Relaxed structures from a DFT study of these cases:
- an O vacancy near the interface of amorphous HfO2 on amorphous InGaZn4O7
- an O vacancy with added H near the interface of amorphous HfO2 on amorphous InGaZn4O7

They can include metastable forms and reference structures, such as a clean host or a free molecule. Learned potentials proposed many of the starting structures, and made any amorphous part.

A periodic cell (Ga11HHf40In11O156Zn44, charge +3), relaxed in r2SCAN:
263
Lattice="11 0 0 0 11 0 0 0 26.5684" pbc="T T T"
O 4.364 8.553 0.233
O 10.951 7.112 0.598
In 1.407 2.478 0.847
O 9.686 9.498 0.845
O 2.834 6.44 0.878
O 6.786 8.888 0.944
Zn 0.179 10.719 1.017
Zn 7.364 7.035 1.074
Zn 5.865 1.763 1.436
O 6.24 5.486 1.354
O 1.087 4.421 1.452
Zn 2.841 8.369 1.513
In 7.95 10.489 1.575
O 5.158 10.928 1.561
O 1.824 9.94 1.717
O 10.821 1.474 2.017
Zn 4.527 5.974 2.017
Zn 10.131 8.023 2.1
Zn 3.331 0.068 2.198
O 7.731 1.353 2.446
Zn 5.512 9.08 2.485
O 2.558 1.893 2.555
O 5.372 3.245 2.575
O 8.918 3.975 2.687
Zn 6.954 4.285 2.73
Zn 1.784 5.618 2.672
Ga 9.287 2.21 2.833
O 8.574 7.068 2.797
O 4.27 7.704 2.955
O 7.068 9.825 3.581
Zn 0.955 1.586 3.666
O 3.441 5.295 3.659
In 3.767 3.125 3.823
O 0.373 6.231 3.937
O 10.259 9.061 3.955
In 9.242 5.49 4.08
O 4.024 10.658 4.055
Zn 8.172 8.425 4.212
Zn 5.888 0.193 4.369
O 10.028 1.753 4.557
O 2.253 8.352 4.578
O 7.25 4.91 4.652
Ga 3.686 6.987 4.682
Ga 0.494 7.922 4.7
O 5.191 2.061 5.017
Zn 10.185 10.792 4.962
O 1.886 3.082 5.085
O 1.253 0.177 5.181
Ga 2.791 10.026 5.181
Zn 6.481 3.387 5.485
Zn 1.179 4.94 5.503
O 5.159 7.396 5.721
O 8.371 7.274 5.795
O 10.219 4.724 5.924
Zn 6.573 6.122 6.102
Zn 9.672 2.836 6.218
O 2.557 6.15 6.17
Ga 1.557 1.705 6.296
O 8.955 10.464 6.383
O 6.088 10.846 6.378
O 0.222 7.7 6.555
Zn 4.821 1.335 6.752
O 7.806 2.478 6.793
O 5.399 4.514 6.844
Zn 5.324 9 6.817
O 3.383 9.471 6.885
Ga 7.676 0.613 7.035
H 10.971 8.519 7.018
Zn 8.257 8.817 7.107
O 2.983 1.115 7.24
O 0.152 2.045 7.422
In 9.559 6.281 7.351
Zn 3.78 5.319 7.469
Zn 2.228 7.765 7.496
O 7.646 5.529 7.959
O 6.622 8.482 8.209
Ga 2.693 10.576 8.399
O 5.217 2.112 8.495
In 6.577 3.73 8.467
O 1.325 9.326 8.471
O 9.304 8.118 8.618
O 7.584 0.389 8.839
O 2.644 4.223 8.845
O 10.802 5.58 8.81
O 3.549 6.966 8.759
Zn 0.737 3.951 8.895
Ga 0.199 1.231 9.21
Zn 3.332 2.434 9.181
O 1.98 0.949 9.594
In 6.842 6.615 9.564
O 4.139 10.321 9.617
Zn 5.657 0.724 9.736
Zn 4.377 8.394 9.839
In 10.768 9.042 9.847
O 10.632 2.788 9.93
O 10.113 0.026 10.035
O 5.397 5.042 10.016
In 7.536 9.544 9.965
O 7.378 3.237 10.444
In 3.347 5.626 10.444
Zn 8.258 1.467 10.486
Ga 10.342 6.088 10.511
O 6.114 8.146 10.795
O 8.483 6.226 10.878
O 0.535 7.418 10.87
O 4.079 2.188 11.011
O 6.822 0.19 11.184
Zn 5.594 3.478 11.385
O 8.992 9.034 11.381
In 3.359 0.12 11.574
Zn 8.502 4.391 11.628
O 3.67 7.459 11.568
Zn 10.808 2.771 11.848
O 10.544 4.737 11.761
O 1.581 10.113 11.947
Zn 1.91 8.227 12.062
Zn 9.73 10.721 12.099
O 2.485 4.777 12.153
O 9.172 1.633 12.272
Zn 2.8 2.779 12.45
Zn 8.352 7.55 12.523
Ga 5.126 8.064 12.641
O 4.758 9.876 12.626
O 1.068 1.983 13.008
Zn 6.417 10.89 13.041
Zn 0.663 5.532 13.147
O 5.184 4.081 13.193
O 6.572 7.084 13.307
O 3.773 1.081 13.455
O 8.261 4.154 13.53
O 1.47 7.239 13.658
Zn 1.083 10.983 13.747
O 6.611 1.705 13.848
Zn 3.548 5.055 13.84
O 10.248 10.036 13.822
Ga 8.349 2.326 13.855
Zn 6.57 5.165 13.906
O 9.558 6.761 13.86
Zn 10.781 8.195 14.299
O 7.211 9.598 14.258
O 2.975 3.249 14.467
O 4.533 8.146 14.586
Zn 4.086 10.361 14.596
Hf 4.863 2.294 14.735
O 10.98 4.376 14.656
O 2.238 9.792 14.897
Hf 1.143 2.767 15.049
O 9.386 1.583 15.175
Hf 9.301 5.339 15.34
Hf 8.792 10.367 15.343
Hf 2.58 7.768 15.387
O 3.056 5.807 15.532
Hf 6.546 7.886 15.494
O 1.025 0.908 15.611
O 7.277 5.942 15.569
O 4.795 0.712 16.01
O 5.093 3.831 16.068
O 0.651 7.908 16.094
O 8.49 8.388 16.106
O 8.229 3.815 16.217
O 7.583 0.479 16.53
O 10.31 10.013 16.564
O 1.839 3.362 16.863
O 5.86 9.123 16.941
Hf 1.356 10.316 16.889
O 5.396 6.574 17.011
O 9.818 6.055 17.144
Hf 8.766 2.11 17.205
Hf 3.385 4.684 17.23
O 2.922 8.768 17.168
Hf 6.608 4.729 17.367
Hf 10.116 8.062 17.44
Hf 5.881 0.075 17.662
O 1.972 0.732 18.099
O 10.256 3.525 18.07
Hf 4.496 7.92 18.181
O 10.159 1.03 18.291
O 7.247 2.843 18.3
O 3.017 6.272 18.438
Hf 0.91 2.322 18.543
O 4.911 4.265 18.54
O 0.358 9.387 18.612
O 7.678 5.812 18.749
O 8.771 8.641 18.921
O 7.487 0.246 19.007
O 4.773 9.867 18.955
O 5.106 1.48 19.219
Hf 9.555 5.111 19.2
O 2.329 3.816 19.258
O 0.315 6.845 19.37
Hf 9.358 10.594 19.553
O 5.609 7.401 19.86
Hf 4.192 3.211 20.117
Hf 1.832 5.657 20.177
Hf 7.193 1.953 20.294
Hf 7.651 7.671 20.301
O 8.638 3.603 20.373
Hf 1.044 8.735 20.37
O 0.62 1.982 20.533
O 2.387 10.28 20.527
Hf 4.35 10.934 20.551
O 10.929 4.662 20.761
O 2.682 7.543 20.805
O 8.962 1.08 20.853
O 8.963 6.378 20.952
O 10.863 10.302 21.045
O 5.906 3.377 21.13
O 3.326 1.635 21.182
O 3.597 4.993 21.248
O 8.331 9.479 21.291
O 6.151 0.481 21.44
Hf 9.983 2.701 21.574
Hf 4.68 7.321 21.703
Hf 1.581 0.674 21.819
O 4.679 9.398 21.902
O 10.938 7.944 22.085
O 6.692 7.945 22.187
O 1.388 5.871 22.395
Hf 10.203 5.855 22.483
O 7.871 2.485 22.701
O 5.745 5.84 22.721
Hf 6.544 10.003 22.731
Hf 9.843 9.826 22.821
O 10.838 1.099 22.944
O 1.758 3.237 22.999
Hf 6.547 4.011 22.986
O 1.68 9.687 22.976
O 10.297 3.885 23.207
Hf 2.986 4.655 23.198
O 3.575 7.18 23.436
Hf 1.561 7.699 23.422
O 8.274 5.433 23.46
O 8.25 10.814 23.591
O 4.631 3.425 23.66
O 2.362 0.959 23.776
O 8.833 8.197 23.785
Hf 7.085 7.022 24.108
O 5.696 0.525 24.257
Hf 0.532 2.415 24.466
O 10.998 6.673 24.529
O 6.016 8.826 24.547
Hf 7.752 1.456 24.66
O 10.79 9.623 24.701
Hf 4.042 1.835 24.866
Zn 9.105 4.074 24.885
O 7.161 3.52 24.994
O 2.528 5.563 25.008
Hf 1.834 10.389 24.96
O 9.538 2.018 25.119
O 5.58 6.093 25.343
O 2.15 8.368 25.285
Hf 3.875 7.102 25.542
O 2.366 2.835 25.616
Hf 9.852 8.062 25.608
O 10.935 4.049 25.716
O 3.638 10.96 25.793
O 8.212 6.941 25.912
O 0.82 0.805 26.062
Hf 5.529 10.129 26.07
Zn 5.889 4.346 26.274
Hf 0.99 5.597 26.33
O 7.225 0.371 26.357
O 5.072 2.564 26.406

A periodic cell (Ga11HHf40In11O156Zn44, charge +1), relaxed in r2SCAN:
263
Lattice="11 0 0 0 11 0 0 0 26.5684" pbc="T T T"
O 4.379 8.591 0.188
O 10.946 7.114 0.573
O 2.904 6.467 0.715
In 1.436 2.523 0.818
O 6.783 8.958 0.918
O 9.722 9.493 0.884
Zn 0.178 10.762 1.037
Zn 7.375 7.1 1.131
O 6.2 5.543 1.316
Zn 5.936 1.773 1.403
O 1.203 4.472 1.48
Zn 2.854 8.365 1.481
O 1.845 9.95 1.627
In 7.994 10.505 1.597
O 5.164 10.963 1.555
O 10.857 1.56 1.992
Zn 4.454 5.995 1.95
Zn 3.333 0.064 2.182
Zn 10.204 7.971 2.209
O 7.817 1.426 2.354
O 2.61 1.895 2.462
O 5.431 3.243 2.548
Zn 5.549 9.097 2.505
O 8.918 4.121 2.698
Zn 6.956 4.37 2.697
Ga 9.32 2.356 2.787
O 8.465 7.271 2.796
O 4.263 7.74 2.914
Zn 1.566 5.533 2.956
Zn 1.009 1.724 3.643
O 3.402 5.337 3.575
O 7.048 9.923 3.585
In 3.802 3.152 3.739
O 0.161 6.59 3.655
O 10.297 9.2 3.99
In 9.092 5.724 4.127
O 3.988 10.64 4.059
Zn 5.831 0.232 4.363
O 10.067 1.914 4.501
Zn 8.264 8.713 4.454
O 7.115 4.962 4.613
Ga 3.669 6.977 4.633
O 2.25 8.324 4.618
Zn 10.238 10.962 4.846
O 2.018 3.066 4.929
Ga 0.44 7.998 4.85
O 5.17 2.059 5.012
O 1.287 0.269 5.195
Ga 2.756 10.015 5.195
Zn 6.436 3.423 5.45
O 8.385 7.238 5.687
O 5.094 7.377 5.74
O 10.146 4.962 5.82
Zn 1.083 4.7 5.875
Zn 9.616 3.074 6.11
Zn 6.62 6.188 6.147
O 8.877 10.526 6.116
O 2.543 5.977 6.153
Ga 1.598 1.797 6.28
O 6.012 10.846 6.405
O 7.796 2.498 6.74
O 0.322 7.856 6.669
Zn 5.408 8.992 6.743
Zn 4.786 1.376 6.766
Ga 7.627 0.609 6.941
O 5.422 4.495 6.877
O 3.277 9.476 6.934
O 0.405 2.938 7.03
O 2.951 1.198 7.351
In 9.564 6.753 7.372
Zn 2.213 7.566 7.396
Zn 3.771 5.207 7.491
Zn 9.853 10.282 7.795
O 7.672 5.622 7.965
H 0.812 9.069 8.065
In 6.664 3.701 8.417
O 6.347 8.381 8.364
Ga 2.712 10.565 8.433
O 5.319 2.043 8.503
O 8.051 0.257 8.699
O 10.68 5.599 8.743
Zn 0.591 3.89 8.758
O 3.497 6.92 8.808
O 9.427 8.562 8.764
O 1.421 9.143 8.83
O 2.597 4.17 8.859
Ga 0.142 0.885 9.141
Zn 3.285 2.386 9.19
Zn 4.636 8.383 9.461
In 6.77 6.495 9.631
O 4.147 10.266 9.623
O 1.993 0.819 9.728
O 10.611 2.548 9.754
In 7.618 9.412 9.827
Zn 5.542 0.772 9.905
O 5.354 4.934 10.005
Zn 8.361 1.407 10.365
O 7.392 3.159 10.397
In 3.301 5.531 10.432
Ga 10.292 5.926 10.483
In 10.853 9.028 10.453
O 10.235 0.01 10.555
O 8.448 6.143 10.91
O 6.035 8.025 10.87
O 6.889 0.076 11.046
O 4.143 2.065 10.974
O 0.51 7.169 11.062
Zn 5.601 3.429 11.357
O 8.859 8.948 11.525
In 3.232 10.968 11.541
Zn 10.796 2.526 11.683
Zn 8.466 4.259 11.656
O 10.463 4.519 11.691
O 1.55 9.758 11.913
O 2.322 4.571 12.041
O 3.705 6.913 12.06
Zn 2.044 7.922 12.175
O 9.036 1.668 12.305
Zn 9.362 10.713 12.303
Zn 2.768 2.655 12.398
Zn 8.284 7.422 12.563
Ga 5.14 7.976 12.605
O 4.702 9.779 12.57
Zn 6.372 10.814 12.929
O 1.022 1.816 12.961
Zn 0.541 5.415 13.08
O 5.125 4.024 13.15
O 3.689 0.979 13.412
O 6.533 7.036 13.416
O 8.165 4.136 13.57
Zn 3.459 5.121 13.615
Zn 1.003 10.876 13.709
O 6.522 1.635 13.79
O 1.375 7.082 13.774
Ga 8.251 2.307 13.891
O 9.538 6.667 13.87
O 10.191 9.967 13.881
Zn 6.462 5.102 13.971
Zn 10.736 8.116 14.333
O 7.153 9.603 14.261
O 2.931 3.223 14.395
O 10.909 4.267 14.638
Zn 4.06 10.28 14.587
Hf 4.787 2.251 14.681
O 4.503 8.21 14.68
O 2.171 9.724 14.856
Hf 1.116 2.693 14.98
O 9.306 1.528 15.185
Hf 9.258 5.267 15.342
O 3.103 5.763 15.436
Hf 2.566 7.718 15.413
Hf 8.723 10.328 15.376
Hf 6.492 7.845 15.528
O 0.969 0.855 15.598
O 7.245 5.896 15.614
O 4.734 0.682 15.994
O 5.087 3.769 16.03
O 0.633 7.943 16.149
O 8.448 8.347 16.109
O 8.181 3.755 16.223
O 7.509 0.469 16.536
O 10.232 9.998 16.626
O 1.814 3.312 16.807
Hf 1.297 10.273 16.867
O 5.36 6.573 17.011
O 5.847 9.107 16.994
Hf 3.365 4.637 17.123
O 9.799 6.026 17.126
Hf 8.716 2.066 17.225
O 2.893 8.77 17.175
Hf 6.585 4.709 17.376
Hf 10.082 8.03 17.466
Hf 5.822 0.07 17.657
O 1.927 0.692 18.081
O 10.23 3.51 18.067
Hf 4.453 7.916 18.194
O 10.135 1.024 18.298
O 7.223 2.853 18.328
O 2.957 6.226 18.326
Hf 0.889 2.3 18.514
O 4.866 4.258 18.494
O 0.326 9.374 18.642
O 7.663 5.796 18.74
O 8.735 8.648 18.923
O 7.472 0.27 19.002
O 4.717 9.87 18.966
O 5.072 1.479 19.205
O 2.293 3.792 19.224
Hf 9.543 5.101 19.188
O 0.264 6.826 19.33
Hf 9.338 10.593 19.564
O 5.612 7.408 19.842
Hf 4.167 3.217 20.087
Hf 1.822 5.657 20.098
Hf 7.182 1.967 20.311
Hf 7.637 7.68 20.309
O 8.625 3.618 20.382
Hf 1.045 8.751 20.38
O 0.603 1.981 20.517
O 2.725 7.55 20.642
O 2.372 10.294 20.552
Hf 4.333 10.953 20.557
O 10.919 4.659 20.75
O 8.956 1.099 20.851
O 8.952 6.385 20.944
O 5.878 3.395 21.11
O 10.851 10.317 21.055
O 3.308 1.653 21.173
O 3.558 4.986 21.201
O 8.322 9.496 21.293
O 6.138 0.5 21.436
Hf 9.983 2.72 21.57
Hf 4.666 7.354 21.682
Hf 1.561 0.697 21.826
O 4.68 9.424 21.897
O 10.928 7.957 22.079
O 6.682 7.967 22.181
O 1.386 5.917 22.336
Hf 10.197 5.872 22.469
O 7.842 2.509 22.681
O 5.723 5.859 22.662
Hf 6.553 10.024 22.732
Hf 9.852 9.841 22.847
O 10.824 1.123 22.948
O 1.721 3.241 22.955
Hf 6.525 4.042 22.973
O 1.635 9.695 22.991
O 10.284 3.913 23.211
Hf 2.948 4.66 23.152
O 8.26 5.464 23.448
O 3.552 7.263 23.384
Hf 1.522 7.694 23.465
O 4.611 3.451 23.633
O 8.255 10.854 23.58
O 2.36 0.976 23.768
O 8.819 8.237 23.797
Hf 7.088 7.051 24.109
O 5.707 0.562 24.245
Hf 0.524 2.445 24.47
O 10.958 6.69 24.515
O 6.017 8.861 24.532
Hf 7.743 1.489 24.66
O 10.775 9.642 24.729
Hf 4.051 1.859 24.857
Zn 9.117 4.114 24.897
O 2.467 5.649 24.891
O 7.163 3.556 24.979
Hf 1.83 10.414 24.973
O 9.532 2.065 25.111
O 5.571 6.098 25.277
O 2.139 8.4 25.294
Hf 3.89 7.15 25.496
O 2.38 2.893 25.575
O 10.966 4.073 25.745
Hf 9.835 8.083 25.656
O 3.643 10.996 25.78
O 8.18 6.976 25.922
O 0.816 0.849 26.044
Hf 5.543 10.161 26.084
Zn 5.897 4.381 26.274
O 7.249 0.403 26.352
O 5.089 2.586 26.384
Hf 1.044 5.637 26.364

A periodic cell (Ga11HHf40In11O156Zn44, charge +1), relaxed in r2SCAN:
263
Lattice="11 0 0 0 11 0 0 0 26.5684" pbc="T T T"
O 4.366 8.59 0.191
O 10.935 7.1 0.547
O 2.885 6.468 0.729
In 1.434 2.521 0.817
O 6.759 8.958 0.929
O 9.714 9.482 0.88
Zn 0.167 10.759 1.026
Zn 7.308 7.091 1.079
O 6.152 5.538 1.324
Zn 5.904 1.777 1.409
O 1.183 4.47 1.489
Zn 2.833 8.372 1.477
O 5.141 10.967 1.549
O 1.825 9.954 1.647
In 7.985 10.507 1.576
O 10.848 1.56 1.99
Zn 4.422 6.011 1.99
Zn 3.312 0.077 2.195
Zn 10.163 7.934 2.154
O 7.796 1.425 2.345
O 2.599 1.912 2.477
Zn 5.498 9.126 2.495
O 5.399 3.236 2.569
Ga 9.301 2.366 2.746
O 8.892 4.128 2.652
Zn 6.922 4.365 2.695
O 8.43 7.218 2.749
Zn 1.549 5.554 2.948
O 4.224 7.759 2.932
O 3.359 5.363 3.63
O 0.121 6.632 3.605
O 7.054 9.931 3.572
Zn 1 1.781 3.653
In 3.785 3.164 3.775
O 10.176 9.231 3.991
In 9.076 5.688 4.106
O 4.001 10.633 4.053
Zn 8.141 8.547 4.284
Zn 5.839 0.251 4.352
O 10.032 1.939 4.473
O 7.107 4.926 4.612
O 2.196 8.373 4.616
Ga 3.61 7.02 4.674
Zn 10.24 10.992 4.704
Ga 0.39 8.042 4.787
O 5.152 2.047 5.037
O 2.006 3.081 4.958
O 1.278 0.287 5.181
Ga 2.764 10.043 5.209
Zn 6.405 3.417 5.488
O 8.325 7.215 5.648
O 5.08 7.394 5.727
O 10.137 4.984 5.808
Zn 1.093 4.714 5.938
Zn 9.599 3.097 6.105
Zn 6.564 6.168 6.128
O 2.454 6.094 6.23
Ga 1.588 1.794 6.313
O 6.145 10.837 6.355
O 9.299 10.938 6.466
O 0.159 7.936 6.598
Zn 4.793 1.312 6.78
O 7.793 2.538 6.768
Zn 5.418 8.993 6.769
O 5.368 4.521 6.878
O 3.352 9.517 6.92
Ga 7.643 0.67 7.05
O 0.388 2.967 7.02
H 9.937 0.422 7.068
In 9.489 6.647 7.346
O 2.951 1.185 7.355
Zn 3.738 5.294 7.514
Zn 2.088 7.677 7.551
Zn 10.681 9.543 7.69
O 7.636 5.6 7.955
O 6.396 8.396 8.37
O 5.288 2.037 8.512
In 6.593 3.717 8.45
Ga 2.694 10.538 8.46
O 10.696 5.579 8.711
O 7.7 0.345 8.816
Zn 0.602 3.862 8.791
O 3.509 6.948 8.844
O 9.463 8.412 8.783
O 1.406 9.171 8.766
O 2.595 4.171 8.876
Ga 0.147 0.861 9.104
Zn 3.313 2.377 9.207
Zn 4.68 8.408 9.475
In 6.781 6.509 9.637
O 4.199 10.295 9.605
Zn 5.748 0.633 9.761
O 1.992 0.819 9.75
O 10.591 2.513 9.751
In 7.773 9.403 9.814
O 5.361 4.94 10.01
Zn 8.364 1.43 10.422
O 7.385 3.169 10.419
In 3.297 5.539 10.448
O 10.143 10.932 10.402
Ga 10.321 5.952 10.451
In 10.996 9.017 10.478
O 8.475 6.143 10.889
O 6.081 8.038 10.876
O 4.112 2.103 11.011
O 0.615 7.122 11.035
O 6.966 0.02 11.146
Zn 5.598 3.398 11.37
In 3.3 0.013 11.52
O 8.973 8.89 11.529
Zn 8.488 4.276 11.646
Zn 10.831 2.551 11.678
O 10.483 4.532 11.66
O 1.597 9.779 11.917
O 2.321 4.598 12.069
O 3.75 6.898 12.091
Zn 2.115 7.944 12.197
O 9.102 1.653 12.312
Zn 9.378 10.687 12.257
Zn 2.776 2.678 12.402
Zn 8.315 7.403 12.559
Ga 5.183 7.979 12.596
O 4.702 9.767 12.576
O 1.042 1.827 12.963
Zn 6.372 10.808 12.969
Zn 0.57 5.431 13.057
O 5.152 4.028 13.165
O 3.723 0.973 13.437
O 6.565 7.039 13.419
O 8.2 4.137 13.565
Zn 3.496 5.135 13.619
Zn 1.028 10.892 13.709
O 6.554 1.643 13.807
O 1.393 7.11 13.772
Ga 8.286 2.306 13.881
O 9.568 6.667 13.875
O 10.208 9.988 13.869
Zn 6.495 5.102 13.97
Zn 10.752 8.134 14.326
O 7.158 9.597 14.29
O 2.957 3.227 14.399
O 10.936 4.279 14.631
Zn 4.071 10.28 14.587
Hf 4.812 2.251 14.686
O 4.523 8.215 14.701
O 2.181 9.734 14.866
Hf 1.142 2.706 14.982
O 9.323 1.534 15.192
Hf 9.284 5.269 15.342
O 3.112 5.77 15.44
Hf 2.58 7.724 15.414
Hf 8.744 10.336 15.371
Hf 6.512 7.85 15.529
O 0.988 0.87 15.605
O 7.266 5.901 15.616
O 4.756 0.688 16.009
O 5.104 3.776 16.042
O 0.645 7.945 16.15
O 8.473 8.35 16.109
O 8.199 3.763 16.228
O 7.532 0.466 16.546
O 10.25 10.005 16.62
O 1.831 3.324 16.814
Hf 1.311 10.279 16.866
O 5.37 6.563 17.015
O 5.872 9.099 17.011
Hf 3.385 4.646 17.124
O 9.814 6.027 17.133
Hf 8.73 2.071 17.222
O 2.904 8.773 17.181
Hf 6.597 4.712 17.373
Hf 10.094 8.035 17.459
Hf 5.838 0.066 17.66
O 1.942 0.696 18.087
O 10.242 3.513 18.073
Hf 4.466 7.917 18.19
O 10.145 1.027 18.3
O 7.235 2.853 18.328
O 2.968 6.227 18.337
Hf 0.903 2.304 18.512
O 4.879 4.261 18.504
O 0.332 9.379 18.638
O 7.673 5.808 18.748
O 8.747 8.648 18.924
O 7.478 0.266 19.01
O 4.725 9.87 18.968
O 5.083 1.48 19.212
O 2.302 3.789 19.238
Hf 9.552 5.103 19.189
O 0.278 6.83 19.34
Hf 9.346 10.595 19.558
O 5.612 7.403 19.844
Hf 4.176 3.216 20.086
Hf 1.831 5.657 20.1
Hf 7.188 1.966 20.308
Hf 7.642 7.671 20.296
O 8.628 3.619 20.386
Hf 1.048 8.748 20.374
O 0.61 1.981 20.516
O 2.376 10.292 20.55
Hf 4.338 10.952 20.556
O 2.725 7.55 20.66
O 10.924 4.659 20.752
O 8.962 1.098 20.852
O 8.958 6.385 20.947
O 5.885 3.393 21.115
O 10.856 10.316 21.051
O 3.313 1.651 21.178
O 3.571 4.993 21.206
O 8.324 9.495 21.293
O 6.143 0.497 21.438
Hf 9.99 2.719 21.565
Hf 4.667 7.348 21.68
Hf 1.566 0.696 21.82
O 4.681 9.419 21.896
O 10.934 7.959 22.075
O 6.684 7.961 22.173
O 1.39 5.912 22.338
Hf 10.202 5.869 22.468
O 7.844 2.503 22.689
O 5.726 5.857 22.675
Hf 6.556 10.016 22.722
Hf 9.847 9.84 22.832
O 10.826 1.12 22.945
O 1.726 3.243 22.957
Hf 6.529 4.036 22.974
O 1.645 9.695 22.99
O 10.288 3.907 23.211
Hf 2.954 4.661 23.151
O 3.557 7.256 23.391
O 8.26 5.454 23.452
Hf 1.529 7.695 23.454
O 4.612 3.45 23.637
O 8.252 10.845 23.582
O 2.353 0.979 23.771
O 8.821 8.223 23.778
Hf 7.081 7.045 24.094
O 5.698 0.563 24.246
Hf 0.523 2.441 24.465
O 10.961 6.683 24.502
O 6.021 8.86 24.53
Hf 7.742 1.484 24.652
O 10.768 9.643 24.72
Hf 4.045 1.856 24.852
Zn 9.111 4.105 24.894
O 2.473 5.638 24.9
O 7.155 3.549 24.985
Hf 1.823 10.411 24.966
O 9.528 2.058 25.113
O 5.57 6.103 25.286
O 2.131 8.396 25.292
Hf 3.881 7.143 25.503
O 2.374 2.892 25.578
Hf 9.834 8.073 25.626
O 10.959 4.064 25.747
O 3.634 10.991 25.775
O 8.171 6.98 25.91
O 0.813 0.844 26.045
Hf 5.532 10.16 26.072
O 7.239 0.393 26.344
Zn 5.873 4.378 26.266
O 5.07 2.585 26.39
Hf 1.04 5.623 26.358
